Relaxed structures from a DFT study of these cases:
- HfCl4 adsorbed on a full inhibitor layer of trimethoxy(propyl)silane (bound by Si(nPr)(OMe)3 + H* → SiC5H13O2* + CH4O; 2.3 per nm²) on hydroxylated monoclinic ZrO2(-111), with 4.5 bridging OH per nm²
- the reaction O-H* + HfCl4 → O-HfCl3* + HCl at a full inhibitor layer of trimethoxy(propyl)silane (bound by Si(nPr)(OMe)3 + H* → SiC5H13O2* + CH4O; 2.3 per nm²) on hydroxylated monoclinic ZrO2(-111), with 4.5 bridging OH per nm²
- the reaction [C5H13O2Si]* + HfCl4 → Cl* + [C5H13O2Si]HfCl3* at a full inhibitor layer of trimethoxy(propyl)silane (bound by Si(nPr)(OMe)3 + H* → SiC5H13O2* + CH4O; 2.3 per nm²) on hydroxylated monoclinic ZrO2(-111), with 4.5 bridging OH per nm²
- HfCl4 adsorbed on a full inhibitor layer of trimethoxy(propyl)silane (bound by Si(nPr)(OMe)3 + H* → SiC5H13O2* + CH4O; 2.3 per nm²), less one molecule per cell, on hydroxylated monoclinic ZrO2(-111), with 4.5 bridging OH per nm²
- the reaction [C5H13O2Si]* + HfCl4 → Cl* + [C5H13O2Si]HfCl3* at a full inhibitor layer of trimethoxy(propyl)silane (bound by Si(nPr)(OMe)3 + H* → SiC5H13O2* + CH4O; 2.3 per nm²), less one molecule per cell, on hydroxylated monoclinic ZrO2(-111), with 4.5 bridging OH per nm²
- the reaction O-H* + HfCl4 → O-HfCl3* + HCl at a full inhibitor layer of trimethoxy(propyl)silane (bound by Si(nPr)(OMe)3 + H* → SiC5H13O2* + CH4O; 2.3 per nm²), less one molecule per cell, on hydroxylated monoclinic ZrO2(-111), with 4.5 bridging OH per nm²

They can include metastable forms and reference structures, such as a clean host or a free molecule. Learned potentials proposed many of the starting structures, and made any amorphous part.

A slab (C15H48O84Si3Zr36), relaxed in r2SCAN+rVV10 with the first 45 atoms held:
186
Lattice="11.9703 0 0 -4.9808 11.1149 0 0 0 30" pbc="T T F"
H 0.136 2.003 6.001
H 6.455 5.707 6.001
H 0.808 9.414 6
H 7.439 2.711 6.131
H 1.79 6.416 6.131
H -3.862 10.115 6.135
O -0.314 2.757 6.399
O 6.005 6.461 6.4
O 0.357 10.167 6.4
O 7.946 3.331 6.665
O 2.297 7.037 6.664
O -3.355 10.739 6.665
O 10.665 0.424 7.316
O 5.014 4.129 7.315
O -0.636 7.834 7.316
O 4.149 0.677 7.63
O 8.146 0.699 7.563
Zr 9.684 2.355 7.648
O -1.501 4.382 7.631
O 2.496 4.404 7.561
Zr 4.033 6.059 7.648
O -3.155 8.109 7.562
O 4.819 8.087 7.63
Zr -1.617 9.764 7.648
Zr 3.741 2.632 8.046
Zr -1.91 6.337 8.046
Zr 4.411 10.042 8.046
Zr 6.226 0.108 8.101
Zr 0.575 3.813 8.1
Zr 6.894 7.518 8.101
O 1.751 2.014 8.175
O 8.07 5.719 8.178
O 2.42 9.424 8.178
Zr 0.501 0.4 8.405
Zr 6.821 4.106 8.405
Zr 1.17 7.811 8.405
O 5.89 2.14 8.743
O 0.24 5.845 8.743
O 6.559 9.55 8.743
O -0.659 2.231 9.026
O 5.661 5.936 9.027
O 0.01 9.641 9.027
O 8.57 3.07 9.241
O 2.919 6.775 9.241
O -2.731 10.48 9.241
O 3.79 2.989 9.99
O -1.858 6.691 9.992
O 4.459 10.406 9.99
O 6.669 0.181 10.317
O 1.023 3.882 10.32
O 7.347 7.586 10.317
O 0.247 0.313 10.54
O 6.57 4.02 10.542
O 0.92 7.728 10.541
Zr 5.547 2.033 10.863
Zr -0.103 5.739 10.862
Zr 6.215 9.445 10.865
O 4.25 0.467 11.11
O -1.395 4.169 11.108
Zr 6.057 6.029 11.15
O 4.918 7.88 11.079
Zr -0.265 2.319 11.158
Zr 0.404 9.737 11.158
Zr 8.621 3.534 11.269
Zr 2.97 7.256 11.263
Zr -2.685 10.945 11.268
O 9.733 1.733 11.386
O 4.084 5.447 11.39
O -1.569 9.143 11.385
Zr 8.446 0.15 11.589
Zr 2.794 3.857 11.579
Zr -2.854 7.559 11.586
O 1.793 1.846 11.901
O 8.133 5.55 11.903
O 2.459 9.283 11.9
O 7.291 1.977 12.082
O 1.647 5.688 12.084
O -4.008 9.389 12.081
O 4.575 2.994 12.45
O -1.05 6.697 12.452
O 5.251 10.394 12.455
O -0.279 2.647 13.199
O 6.113 6.441 13.163
O 0.394 10.067 13.202
O 8.908 3.59 13.493
O 3.241 7.349 13.454
O -2.393 11.005 13.495
O 8.135 0.044 13.698
O 2.426 3.725 13.668
O -3.154 7.458 13.683
Zr 1.487 1.736 14.058
Zr 7.82 5.454 14.052
Zr 2.156 9.161 14.059
Zr 7.637 2.034 14.32
Zr 2.042 5.73 14.28
Zr -3.661 9.431 14.316
O 0.249 0.147 14.549
O 5.669 1.491 14.482
Zr 4.511 3.308 14.451
O 6.572 3.881 14.549
O 0.047 5.18 14.518
Zr -1.093 6.971 14.47
O 6.341 8.877 14.492
Zr 5.203 10.655 14.484
O 0.946 7.559 14.557
Zr -1.265 3.614 14.731
O 4.128 5.357 14.707
Zr 5.033 7.27 14.706
Zr -0.604 11.04 14.733
O 9.734 1.648 15.034
O -1.559 9.065 15.024
O 3.272 1.749 15.128
O -2.365 5.437 15.109
O 3.945 9.1 15.141
O 0.521 2.748 15.702
O 6.834 6.469 15.703
O 1.192 10.188 15.703
H 1.076 3.449 16.091
H 7.386 7.197 16.06
H 1.737 10.896 16.102
O 7.694 1.454 16.313
O 2.121 5.109 16.309
O -3.586 8.798 16.299
O 10.201 0.095 16.749
Si 9.252 1.554 16.834
O 9.915 3.18 16.785
O 4.499 3.934 16.838
O -1.052 7.515 16.754
Si -2.035 8.949 16.831
O -1.391 10.582 16.788
O 4.24 6.736 16.852
Si 3.48 5.239 17.142
H 6.181 2.834 17.308
H 6.75 9.963 17.322
H 0.5 6.329 17.381
H 4.027 1.346 17.462
H 6.377 4.595 17.452
H -1.493 5.025 17.471
H 0.818 8.072 17.468
H 4.463 8.67 17.48
C 5.695 3.757 17.627
C 0.06 7.296 17.626
C 6.229 10.845 17.695
H -0.032 0.542 17.793
C 9.974 4.135 17.846
C 3.801 0.364 17.88
C 4.644 7.669 17.872
H 5.708 7.534 18.083
H 8.967 4.423 18.155
H 8.127 7.316 18.419
H 4.635 0.019 18.496
H 7.155 0.283 18.536
H 2.901 0.445 18.489
H 1.495 3.726 18.617
C 8.926 1.485 18.711
H -1.45 3.726 18.698
H 5.436 3.688 18.687
H -0.264 7.303 18.669
C -2.388 8.881 18.704
H 5.787 10.631 18.671
H 4.065 7.524 18.782
H 3.617 10.455 18.791
H -3.098 9.693 18.911
H 8.357 2.381 18.99
C 3.069 5.166 18.959
C 8.092 0.261 19.103
H 3.015 3.009 19.092
H -2.323 6.745 19.055
C -3.046 7.565 19.129
H 2.405 6.008 19.194
H 9.838 1.52 19.321
C 2.347 3.853 19.294
H -1.522 9.084 19.346
H 3.944 5.286 19.609
C 8.351 7.603 20.542
C 7.785 0.188 20.594
H 7.592 8.385 20.632
C 1.865 3.791 20.738
H 7.888 6.652 20.82
H 2.196 10.429 20.843
H 7.241 1.078 20.924
H 1.159 4.599 20.947
H 1.363 2.845 20.954
H 8.706 0.133 21.182
H -2.838 7.821 21.275
H 2.701 3.894 21.435

A slab (C15H48O84Si3Zr36), relaxed in r2SCAN+rVV10 with the first 45 atoms held:
186
Lattice="11.9703 0 0 -4.9808 11.1149 0 0 0 30" pbc="T T F"
H 0.136 2.003 6.001
H 6.455 5.707 6.001
H 0.808 9.414 6
H 7.439 2.711 6.131
H 1.79 6.416 6.131
H -3.862 10.115 6.135
O -0.314 2.757 6.399
O 6.005 6.461 6.4
O 0.357 10.167 6.4
O 7.946 3.331 6.665
O 2.297 7.037 6.664
O -3.355 10.739 6.665
O 10.665 0.424 7.316
O 5.014 4.129 7.315
O -0.636 7.834 7.316
O 4.149 0.677 7.63
O 8.146 0.699 7.563
Zr 9.684 2.355 7.648
O -1.501 4.382 7.631
O 2.496 4.404 7.561
Zr 4.033 6.059 7.648
O -3.155 8.109 7.562
O 4.819 8.087 7.63
Zr -1.617 9.764 7.648
Zr 3.741 2.632 8.046
Zr -1.91 6.337 8.046
Zr 4.411 10.042 8.046
Zr 6.226 0.108 8.101
Zr 0.575 3.813 8.1
Zr 6.894 7.518 8.101
O 1.751 2.014 8.175
O 8.07 5.719 8.178
O 2.42 9.424 8.178
Zr 0.501 0.4 8.405
Zr 6.821 4.106 8.405
Zr 1.17 7.811 8.405
O 5.89 2.14 8.743
O 0.24 5.845 8.743
O 6.559 9.55 8.743
O -0.659 2.231 9.026
O 5.661 5.936 9.027
O 0.01 9.641 9.027
O 8.57 3.07 9.241
O 2.919 6.775 9.241
O -2.731 10.48 9.241
O 3.789 2.988 9.99
O -1.861 6.693 9.99
O 4.459 10.398 9.99
O 6.672 0.175 10.318
O 1.022 3.88 10.317
O 7.342 7.585 10.318
O 0.25 0.316 10.539
O 6.57 4.022 10.54
O 0.92 7.726 10.54
Zr 5.546 2.035 10.863
Zr -0.105 5.74 10.863
Zr 6.215 9.445 10.863
O 4.252 0.467 11.104
O -1.398 4.172 11.104
O 4.921 7.877 11.105
Zr -0.265 2.323 11.154
Zr 6.055 6.028 11.155
Zr 0.404 9.733 11.155
Zr 8.618 3.538 11.268
Zr 2.967 7.243 11.268
Zr -2.683 10.948 11.268
O 9.73 1.736 11.38
O 4.08 5.441 11.38
O -1.57 9.146 11.38
Zr 8.447 0.153 11.582
Zr 2.796 3.858 11.582
Zr -2.854 7.562 11.582
O 1.797 1.855 11.906
O 8.117 5.56 11.906
O 2.467 9.265 11.906
O 7.291 1.98 12.079
O 1.641 5.685 12.079
O -4.01 9.389 12.079
O 4.59 2.997 12.448
O -1.06 6.702 12.449
O 5.26 10.407 12.449
O -0.271 2.661 13.191
O 6.049 6.366 13.191
O 0.398 10.071 13.191
O 8.909 3.591 13.484
O 3.258 7.295 13.484
O -2.392 11 13.484
O 8.131 0.051 13.677
O 2.481 3.756 13.677
O -3.169 7.46 13.678
Zr 1.486 1.743 14.05
Zr 7.806 5.448 14.051
Zr 2.155 9.153 14.051
Zr 7.65 2.025 14.315
Zr 2 5.73 14.315
Zr -3.651 9.435 14.315
O 0.26 0.156 14.541
O 5.674 1.48 14.495
Zr 4.535 3.275 14.468
O 6.58 3.862 14.542
O 0.024 5.185 14.496
Zr -1.115 6.979 14.47
O 0.93 7.566 14.542
O 6.344 8.89 14.496
Zr 5.205 10.684 14.469
Zr -1.277 3.613 14.728
Zr 5.043 7.318 14.728
Zr -0.607 11.024 14.728
O 9.743 1.652 15.011
O 4.093 5.358 15.01
O -1.557 9.063 15.012
O 3.275 1.733 15.103
O -2.376 5.437 15.105
O 3.944 9.142 15.104
O 0.525 2.761 15.686
O 6.844 6.465 15.687
O 1.194 10.17 15.688
H 1.079 3.468 16.074
H 7.398 7.172 16.076
H 1.747 10.876 16.079
O 7.715 1.398 16.302
O 2.065 5.099 16.302
O -3.586 8.806 16.302
O 10.229 0.113 16.748
O 9.887 3.18 16.774
O 4.578 3.817 16.751
O 4.232 6.887 16.774
O -1.07 7.524 16.75
O -1.419 10.594 16.774
Si 9.252 1.545 16.854
Si 3.601 5.248 16.856
Si -2.048 8.955 16.855
H 6.181 2.653 17.307
H 0.532 6.359 17.306
H 6.846 10.057 17.302
H 4.023 1.361 17.441
H -1.591 5.051 17.449
H 4.68 8.772 17.435
C 5.677 3.562 17.636
H 6.388 4.393 17.588
C 0.02 7.26 17.643
H 0.727 8.096 17.616
H 0.035 0.67 17.667
C 6.322 10.945 17.655
C 3.502 0.476 17.802
C 9.847 4.172 17.808
C 4.181 7.88 17.807
H 2.462 0.749 17.998
H 8.813 4.459 18.013
H 3.143 8.136 18.03
H 6.492 0.317 18.169
H 0.889 3.934 18.162
H 7.195 7.668 18.165
H 3.974 0.115 18.714
C 8.995 1.497 18.739
H 5.323 3.436 18.66
H -1.649 3.799 18.714
C 3.35 5.206 18.742
H -0.344 7.116 18.662
H 4.681 7.523 18.705
C -2.302 8.911 18.741
H 3.753 10.452 18.735
H 5.939 10.77 18.662
H 3.153 3.04 18.79
H -2.517 6.746 18.769
H 8.36 2.344 19.028
H 2.701 6.045 19.026
H -2.948 9.751 19.026
C 6.83 0.199 19.198
C 1.215 3.858 19.199
H 4.302 5.404 19.25
C 7.526 7.576 19.199
C 8.352 0.206 19.28
H 9.947 1.671 19.253
C 2.735 3.911 19.305
C -2.923 7.615 19.295
H -1.35 9.103 19.251
H 0.822 2.926 19.613
H 7.128 6.64 19.602
H 1.435 10.38 19.589
H 0.759 4.687 19.749
H 6.406 1.023 19.781
H 7.08 8.4 19.763
H 8.645 0.058 20.326
H -2.639 7.491 20.346
H 3.013 3.801 20.359

A slab (C15Cl4H48HfO84Si3Zr36), relaxed in r2SCAN+rVV10 with the first 45 atoms held:
191
Lattice="11.9703 0 0 -4.9808 11.1149 0 0 0 32.5" pbc="T T F"
H 0.136 2.003 6.001
H 6.455 5.707 6.001
H 0.808 9.414 6
H 7.439 2.711 6.131
H 1.79 6.416 6.131
H -3.862 10.115 6.135
O -0.314 2.757 6.399
O 6.005 6.461 6.4
O 0.357 10.167 6.4
O 7.946 3.331 6.665
O 2.297 7.037 6.664
O -3.355 10.739 6.665
O 10.665 0.424 7.316
O 5.014 4.129 7.315
O -0.636 7.834 7.316
O 4.149 0.677 7.63
O 8.146 0.699 7.563
Zr 9.684 2.355 7.648
O -1.501 4.382 7.631
O 2.496 4.404 7.561
Zr 4.033 6.059 7.648
O -3.155 8.109 7.562
O 4.819 8.087 7.63
Zr -1.617 9.764 7.648
Zr 3.741 2.632 8.046
Zr -1.91 6.337 8.046
Zr 4.411 10.042 8.046
Zr 6.226 0.108 8.101
Zr 0.575 3.813 8.1
Zr 6.894 7.518 8.101
O 1.751 2.014 8.175
O 8.07 5.719 8.178
O 2.42 9.424 8.178
Zr 0.501 0.4 8.405
Zr 6.821 4.106 8.405
Zr 1.17 7.811 8.405
O 5.89 2.14 8.743
O 0.24 5.845 8.743
O 6.559 9.55 8.743
O -0.659 2.231 9.026
O 5.661 5.936 9.027
O 0.01 9.641 9.027
O 8.57 3.07 9.241
O 2.919 6.775 9.241
O -2.731 10.48 9.241
O 3.802 3.01 9.974
O -1.874 6.697 9.997
O 4.467 10.403 9.99
O 6.673 0.175 10.31
O 1.015 3.889 10.309
O 7.36 7.596 10.334
O 0.241 0.299 10.547
O 6.581 4.039 10.548
O 0.914 7.728 10.536
Zr 5.547 2.033 10.85
Zr -0.114 5.746 10.855
Zr 6.232 9.44 10.872
O 4.244 0.47 11.077
Zr -0.275 2.322 11.149
O -1.405 4.171 11.086
O 4.922 7.876 11.055
Zr 0.396 9.735 11.141
Zr 6.06 6.049 11.172
Zr 8.617 3.554 11.283
Zr 2.973 7.263 11.268
Zr -2.689 10.938 11.266
O 9.728 1.73 11.404
O 4.102 5.455 11.419
O -1.576 9.141 11.377
Zr 2.788 3.872 11.542
Zr 8.443 0.141 11.572
Zr -2.854 7.565 11.629
O 1.796 1.854 11.863
O 2.448 9.273 11.893
O 8.108 5.576 11.961
O 7.292 1.98 12.063
O 1.649 5.7 12.066
O -4.013 9.383 12.161
O 4.566 2.985 12.41
O -1.064 6.685 12.448
O 5.234 10.334 12.456
O -0.272 2.677 13.173
O 6.141 6.556 13.217
O 0.398 10.109 13.171
O -2.364 11.002 13.446
O 8.908 3.622 13.492
O 3.257 7.35 13.452
O 2.441 3.742 13.608
O 8.107 0.03 13.669
O -3.115 7.494 13.761
Zr 1.502 1.759 14
Zr 2.153 9.158 14.04
Zr 7.803 5.493 14.118
Zr 7.648 2.036 14.264
Zr 2.063 5.725 14.259
O 0.246 0.172 14.417
O 5.667 1.508 14.447
Zr 4.513 3.343 14.394
O 6.555 3.901 14.44
Zr -3.622 9.468 14.424
O 0.046 5.143 14.469
Zr -1.067 6.891 14.482
O 0.968 7.536 14.533
Zr 5.203 10.686 14.457
O 4.152 5.365 14.716
O 6.425 8.941 14.736
Zr -0.626 11.096 14.658
Zr -1.263 3.562 14.757
Zr 5.058 7.275 14.791
O 9.709 1.636 14.931
O -1.385 9.017 15.024
O 3.289 1.803 15.081
O 3.952 9.105 15.108
O -2.372 5.39 15.169
O 0.56 2.745 15.635
O 1.11 10.211 15.696
O 6.751 6.495 15.859
H 1.136 3.467 15.987
H 1.663 10.924 16.078
O 2.087 4.873 16.205
O -2.506 10.604 16.163
O 7.672 1.443 16.25
O -3.278 8.28 16.588
O 10.129 0.08 16.667
H 0.866 0.653 16.742
O -0.917 7.369 16.697
Si -1.744 8.911 16.696
O 4.553 3.936 16.82
O 3.884 6.712 16.846
Si 9.179 1.475 16.882
O 10.119 2.927 16.885
H 6.316 4.281 16.898
C 1.787 0.251 17.161
Si 3.354 5.119 17.161
H 1.073 7.572 17.195
H 6.223 9.581 17.248
H 5.551 2.206 17.313
Cl 7.564 4.177 17.303
H 0.391 5.947 17.336
H 3.216 8.611 17.256
H 2.403 1.09 17.48
C 0.191 7.003 17.498
C 4.754 2.823 17.732
Hf 7.674 6.852 17.669
C 5.686 10.399 17.717
H 3.839 2.242 17.808
H -0.442 4.104 17.803
C 3.632 7.769 17.806
H 0.243 9.538 17.852
C -1.019 3.208 18.019
H -3.42 10.723 18.014
H -0.909 10.81 18.028
C -0.802 9.725 18.116
H -0.333 2.375 18.186
H 4.567 8.037 18.287
H 6.389 10.975 18.312
H 4.908 10.012 18.369
H 2.845 10.491 18.351
H 1.654 3.138 18.483
H -0.025 7.172 18.553
H 2.94 7.442 18.578
H 6.717 0.672 18.665
C 8.777 1.306 18.727
H 5.058 3.199 18.709
H 10.343 3.388 18.901
C 2.74 4.972 18.92
Cl -2.455 5.979 18.91
C 7.679 0.261 18.985
H 1.929 5.711 18.957
H 8.433 2.268 19.12
Cl 5.884 5.986 19.135
H 9.659 1.054 19.327
C 2.125 3.627 19.342
Cl 7.497 8.659 19.312
C -1.043 9.33 19.596
H 2.91 2.95 19.685
H 3.472 5.3 19.657
H -1.792 8.543 19.687
H -0.118 8.919 20.01
H -2.426 10.924 20.093
H 0.286 4.457 20.152
H 4.254 0.206 20.397
C -1.472 10.521 20.442
C 2.62 10.941 20.442
C 1.104 3.799 20.46
H 1.813 10.223 20.609
H 0.674 2.842 20.763
H 3.556 10.473 20.76
H 7.426 0.685 21.094
H 1.571 4.249 21.339
H -1.601 10.238 21.488

A slab (C15Cl3H47HfO84Si3Zr36), relaxed in r2SCAN+rVV10 with the first 45 atoms held:
189
Lattice="11.9703 0 0 -4.9808 11.1149 0 0 0 32.5" pbc="T T F"
H 0.136 2.003 6.001
H 6.455 5.707 6.001
H 0.808 9.414 6
H 7.439 2.711 6.131
H 1.79 6.416 6.131
H -3.862 10.115 6.135
O -0.314 2.757 6.399
O 6.005 6.461 6.4
O 0.357 10.167 6.4
O 7.946 3.331 6.665
O 2.297 7.037 6.664
O -3.355 10.739 6.665
O 10.665 0.424 7.316
O 5.014 4.129 7.315
O -0.636 7.834 7.316
O 4.149 0.677 7.63
O 8.146 0.699 7.563
Zr 9.684 2.355 7.648
O -1.501 4.382 7.631
O 2.496 4.404 7.561
Zr 4.033 6.059 7.648
O -3.155 8.109 7.562
O 4.819 8.087 7.63
Zr -1.617 9.764 7.648
Zr 3.741 2.632 8.046
Zr -1.91 6.337 8.046
Zr 4.411 10.042 8.046
Zr 6.226 0.108 8.101
Zr 0.575 3.813 8.1
Zr 6.894 7.518 8.101
O 1.751 2.014 8.175
O 8.07 5.719 8.178
O 2.42 9.424 8.178
Zr 0.501 0.4 8.405
Zr 6.821 4.106 8.405
Zr 1.17 7.811 8.405
O 5.89 2.14 8.743
O 0.24 5.845 8.743
O 6.559 9.55 8.743
O -0.659 2.231 9.026
O 5.661 5.936 9.027
O 0.01 9.641 9.027
O 8.57 3.07 9.241
O 2.919 6.775 9.241
O -2.731 10.48 9.241
O 3.803 3.008 9.974
O -1.87 6.706 9.994
O 4.466 10.405 10
O 6.678 0.173 10.318
O 1.022 3.889 10.307
O 7.356 7.61 10.33
O 6.577 4.035 10.545
O 0.915 7.729 10.535
O 0.24 0.295 10.551
Zr 5.549 2.033 10.854
Zr -0.112 5.744 10.855
Zr 6.225 9.443 10.88
O 4.246 0.466 11.078
Zr -0.271 2.324 11.142
O -1.407 4.172 11.061
O 4.918 7.879 11.05
Zr 0.4 9.734 11.143
Zr 6.059 6.051 11.162
Zr 8.621 3.555 11.268
Zr 2.972 7.26 11.265
Zr -2.687 10.934 11.266
O 9.734 1.728 11.403
O 4.103 5.455 11.42
O -1.575 9.14 11.382
Zr 2.795 3.867 11.55
Zr 8.446 0.139 11.592
Zr -2.855 7.564 11.625
O 1.807 1.846 11.857
O 8.105 5.587 11.923
O 2.45 9.268 11.901
O 7.303 1.978 12.066
O 1.652 5.7 12.064
O -4.023 9.377 12.174
O 4.572 2.975 12.412
O -1.073 6.674 12.449
O 5.222 10.323 12.496
O -0.224 2.734 13.144
O 6.14 6.568 13.204
O 0.403 10.11 13.172
O -2.381 10.992 13.444
O 8.909 3.662 13.455
O 3.269 7.356 13.46
O 2.45 3.741 13.617
O 8.066 0.013 13.706
O -3.116 7.485 13.763
Zr 1.505 1.757 13.988
Zr 2.157 9.151 14.05
Zr 7.813 5.48 14.081
Zr 7.688 2.053 14.253
Zr 2.054 5.721 14.258
Zr 4.538 3.338 14.413
O 6.576 3.892 14.424
Zr -3.628 9.462 14.423
O 0.242 0.172 14.455
O 5.696 1.496 14.482
O 0.036 5.138 14.466
Zr -1.072 6.875 14.486
O 0.957 7.534 14.51
Zr 5.185 10.712 14.491
Zr -0.623 11.099 14.642
O 9.779 1.637 14.679
Zr -1.276 3.533 14.735
O 4.149 5.367 14.711
Zr 5.049 7.266 14.776
O 6.43 8.926 14.809
O 3.289 1.783 15.044
O -1.396 9.017 15.016
O 3.942 9.098 15.142
O -2.39 5.366 15.19
O 0.546 2.747 15.636
O 1.065 10.179 15.732
O 6.805 6.383 15.813
H 1.112 3.48 15.972
H 1.609 10.871 16.141
O 2.069 4.953 16.217
O -2.483 10.604 16.186
O 7.725 1.751 16.305
O -3.257 8.283 16.612
H 0.915 0.696 16.731
O 4.425 3.808 16.709
O -0.879 7.393 16.687
Si -1.728 8.923 16.692
O 9.886 0.202 16.795
O 4.014 6.652 16.875
O 10.075 2.911 16.979
Si 3.394 5.07 17.126
C 1.79 0.23 17.182
Si 9.034 1.602 17.198
H 5.909 2.501 17.247
H 1.096 7.566 17.246
H 6.08 9.724 17.288
H 0.393 5.948 17.35
H 3.718 8.605 17.387
H 4.239 1.899 17.471
Hf 7.696 6.772 17.542
C 0.197 7.003 17.518
H 2.421 1.018 17.595
C 4.903 2.761 17.572
H -0.341 3.979 17.811
C 5.554 10.524 17.799
C 3.82 7.652 17.902
H -0.225 2.224 18.018
C -0.907 3.075 18.018
H 0.194 9.491 18.014
H -3.505 10.667 17.979
C -0.868 9.672 18.198
H -0.967 10.76 18.178
H 11.26 0.001 18.355
H 1.73 3.122 18.415
H 2.911 7.457 18.469
H 4.835 10.098 18.496
H 6.528 0.778 18.633
H 4.937 3.094 18.605
Cl -2.466 5.661 18.565
H -0.046 7.163 18.569
H 4.672 7.657 18.582
H 2.706 10.594 18.659
Cl 6.234 5.292 18.816
C 2.852 4.913 18.906
C 8.549 1.455 18.983
H -1.399 3.185 18.982
H 2.051 5.655 19.012
C 7.421 0.422 19.155
H 8.201 2.439 19.324
C 2.252 3.547 19.278
Cl 7.172 8.404 19.25
H 3.048 2.841 19.522
H 9.391 1.19 19.63
H 3.626 5.202 19.619
H -1.945 8.322 19.568
C -1.253 9.166 19.614
H -0.356 8.786 20.114
H -2.807 10.618 20.059
H 0.466 4.318 20.245
C 1.296 3.64 20.461
C -1.867 10.258 20.481
C 7.088 0.145 20.614
H -1.188 11.111 20.572
H 0.879 2.664 20.721
H 1.292 10.539 20.708
H 6.788 1.063 21.125
H 2.975 10.856 21.141
H 1.812 4.027 21.342
H -2.083 9.887 21.485

A slab (C15H48O84Si3Zr36), relaxed in r2SCAN+rVV10 with the first 45 atoms held:
186
Lattice="11.9703 0 0 -4.9808 11.1149 0 0 0 30" pbc="T T F"
H 0.136 2.003 6.001
H 6.455 5.707 6.001
H 0.808 9.414 6
H 7.439 2.711 6.131
H 1.79 6.416 6.131
H -3.862 10.115 6.135
O -0.314 2.757 6.399
O 6.005 6.461 6.4
O 0.357 10.167 6.4
O 7.946 3.331 6.665
O 2.297 7.037 6.664
O -3.355 10.739 6.665
O 10.665 0.424 7.316
O 5.014 4.129 7.315
O -0.636 7.834 7.316
O 4.149 0.677 7.63
O 8.146 0.699 7.563
Zr 9.684 2.355 7.648
O -1.501 4.382 7.631
O 2.496 4.404 7.561
Zr 4.033 6.059 7.648
O -3.155 8.109 7.562
O 4.819 8.087 7.63
Zr -1.617 9.764 7.648
Zr 3.741 2.632 8.046
Zr -1.91 6.337 8.046
Zr 4.411 10.042 8.046
Zr 6.226 0.108 8.101
Zr 0.575 3.813 8.1
Zr 6.894 7.518 8.101
O 1.751 2.014 8.175
O 8.07 5.719 8.178
O 2.42 9.424 8.178
Zr 0.501 0.4 8.405
Zr 6.821 4.106 8.405
Zr 1.17 7.811 8.405
O 5.89 2.14 8.743
O 0.24 5.845 8.743
O 6.559 9.55 8.743
O -0.659 2.231 9.026
O 5.661 5.936 9.027
O 0.01 9.641 9.027
O 8.57 3.07 9.241
O 2.919 6.775 9.241
O -2.731 10.48 9.241
O 3.789 2.987 9.989
O -1.862 6.692 9.99
O 4.459 10.397 9.99
O 6.672 0.174 10.318
O 1.021 3.879 10.317
O 7.342 7.584 10.318
O 0.25 0.317 10.539
O 6.57 4.022 10.539
O 0.919 7.727 10.539
Zr 5.546 2.035 10.862
Zr -0.105 5.74 10.862
Zr 6.216 9.445 10.862
O 4.252 0.467 11.106
O -1.398 4.172 11.105
O 4.922 7.877 11.105
Zr -0.265 2.323 11.155
Zr 6.055 6.028 11.156
Zr 0.404 9.733 11.155
Zr 8.618 3.539 11.268
Zr 2.968 7.245 11.268
Zr -2.683 10.948 11.268
O 9.73 1.736 11.382
O 4.08 5.442 11.382
O -1.571 9.146 11.382
Zr 8.446 0.151 11.581
Zr 2.796 3.857 11.58
Zr -2.854 7.562 11.583
O 1.796 1.854 11.907
O 8.117 5.56 11.909
O 2.466 9.265 11.907
O 7.292 1.98 12.075
O 1.641 5.685 12.076
O -4.009 9.39 12.077
O 4.589 2.999 12.446
O -1.062 6.702 12.448
O 5.259 10.406 12.448
O -0.272 2.658 13.194
O 6.05 6.366 13.195
O 0.398 10.068 13.193
O 8.909 3.593 13.486
O 3.259 7.299 13.484
O -2.392 11.003 13.485
O 8.131 0.048 13.677
O 2.479 3.753 13.674
O -3.169 7.458 13.68
Zr 1.487 1.745 14.055
Zr 7.808 5.45 14.057
Zr 2.156 9.154 14.055
Zr 7.646 2.028 14.308
Zr 1.996 5.732 14.307
Zr -3.655 9.438 14.313
O 0.257 0.158 14.54
O 5.67 1.481 14.479
Zr 4.532 3.273 14.465
O 6.576 3.865 14.539
O 0.02 5.184 14.484
Zr -1.117 6.976 14.469
O 0.927 7.567 14.538
O 6.341 8.889 14.486
Zr 5.203 10.681 14.468
Zr -1.274 3.611 14.731
Zr 5.044 7.316 14.729
Zr -0.604 11.025 14.727
O 9.735 1.65 15.01
O 4.083 5.358 15.004
O -1.563 9.063 15.009
O 3.276 1.733 15.112
O -2.375 5.434 15.117
O 3.945 9.139 15.115
O 0.529 2.769 15.69
O 6.846 6.474 15.695
O 1.198 10.179 15.688
H 1.078 3.478 16.084
H 7.396 7.18 16.092
H 1.744 10.884 16.091
O 7.703 1.421 16.29
O 2.058 5.106 16.288
O -3.589 8.828 16.297
O 10.22 0.109 16.747
O 4.584 3.82 16.75
O -1.064 7.527 16.744
Si 9.246 1.542 16.842
O 9.921 3.156 16.784
Si 3.598 5.242 16.844
O 4.262 6.86 16.785
Si -2.043 8.958 16.84
O -1.382 10.579 16.777
H 6.183 2.67 17.346
H 0.514 6.342 17.321
H 6.797 10.02 17.339
H 4.662 8.748 17.448
H 4.181 1.303 17.464
H -1.449 4.986 17.473
H 6.389 4.414 17.589
C 5.675 3.585 17.65
C -0.012 7.231 17.669
H 0.699 8.064 17.701
C 6.266 10.904 17.693
C 3.694 0.408 17.848
H -0.01 0.617 17.759
C 10.06 4.081 17.866
C 4.477 7.763 17.874
H 2.698 0.686 18.197
H 9.081 4.343 18.269
H 7.155 0.23 18.507
H 1.68 3.707 18.452
H 5.336 7.44 18.466
H 3.592 7.818 18.507
H 7.878 7.615 18.55
C 8.894 1.48 18.709
H 5.309 3.486 18.674
H -1.285 3.657 18.653
C 3.235 5.177 18.709
H -0.417 7.055 18.668
C -2.372 8.894 18.71
H 5.835 10.711 18.678
H -0.705 11.106 18.672
H -2.608 6.742 18.812
H 3.632 10.447 18.832
H 2.555 6.011 18.926
H 8.305 2.37 18.967
H 3.199 3.029 18.979
H -2.975 9.771 18.978
C 8.073 0.247 19.103
C 2.529 3.882 19.123
C -3.154 7.641 19.116
H 9.793 1.539 19.335
H 4.11 5.342 19.349
H -1.463 8.972 19.321
C 7.72 0.206 20.585
C 2.038 3.9 20.566
C 8.518 7.572 20.609
H 1.328 4.717 20.723
H 1.539 2.967 20.838
H 2.142 10.441 20.836
H 7.146 1.092 20.87
H 7.938 6.682 20.868
H 7.95 8.448 20.932
H 8.62 0.188 21.204
H -2.528 7.55 21.192
H 2.867 4.052 21.262
